Relaxed surfaces of KSrNb2O6 (P4/mmm)

Miller indices refer to the conventional cell with roughly a = 4.0 Å, c = 8.0 Å. A slab's termination, or an adsorbate's site, needn't be the most stable one. Unless it was free, the lattice is the bulk crystal's, which may come from another functional.

A (201) slab (6 K, 12 Nb, 36 O and 6 Sr atoms), relaxed in r2SCAN with the first 25 atoms held:
60
Lattice="4.018 0 0 0 16.5302 0 0 0 26.7697" pbc="T T F"
O 2.009 4.777 11.17
O 0 13.042 11.17
Nb 2.009 13.138 11.195
K 0 6.8 11.678
O 2.009 15.065 11.678
Nb 2.009 0.462 12.16
O 0 0.559 12.185
O 2.009 8.824 12.185
O 2.009 2.423 12.652
Sr 0 10.688 12.652
O 0 4.288 13.119
Nb 2.009 4.385 13.143
O 2.009 12.553 13.119
O 2.009 6.312 13.626
K 0 14.577 13.626
O 2.009 0.07 14.133
Nb 2.009 8.239 14.109
O 0 8.335 14.133
Sr 0 1.935 14.601
O 2.009 10.2 14.601
O 2.009 3.8 15.068
O 0 12.065 15.068
Nb 2.009 12.162 15.092
K 0 5.823 15.575
O 2.009 14.088 15.575
O 2.009 0.319 7.43
K 0 8.016 7.778
O 2.009 3.869 8.185
Nb 2.009 1.793 8.383
O 2.009 10.012 8.398
O 0 1.996 8.533
Sr 0 11.681 8.989
K 0 15.534 9.099
Nb 2.009 5.347 9.336
O 0 5.402 9.334
O 2.009 13.263 9.281
O 2.009 7.324 9.374
Nb 2.009 9.255 10.145
O 0 9.266 10.215
O 2.009 1.265 10.253
Sr 0 2.871 10.899
O 2.009 11.111 10.871
O 2.009 7.905 16.056
O 0 16.115 16.092
Nb 2.009 16.044 16.16
Sr 0 9.71 16.321
O 2.009 1.476 16.392
O 0 3.34 16.963
O 2.009 11.411 17.037
Nb 2.009 3.542 17.175
O 2.009 5.415 17.569
K 0 13.549 17.679
O 0 7.43 17.927
Nb 2.009 7.448 17.98
O 2.009 15.789 18.013
Sr 0 1.123 18.306
O 2.009 2.605 18.757
Nb 2.009 10.356 18.785
O 0 10.618 18.815
O 2.009 8.609 19.527
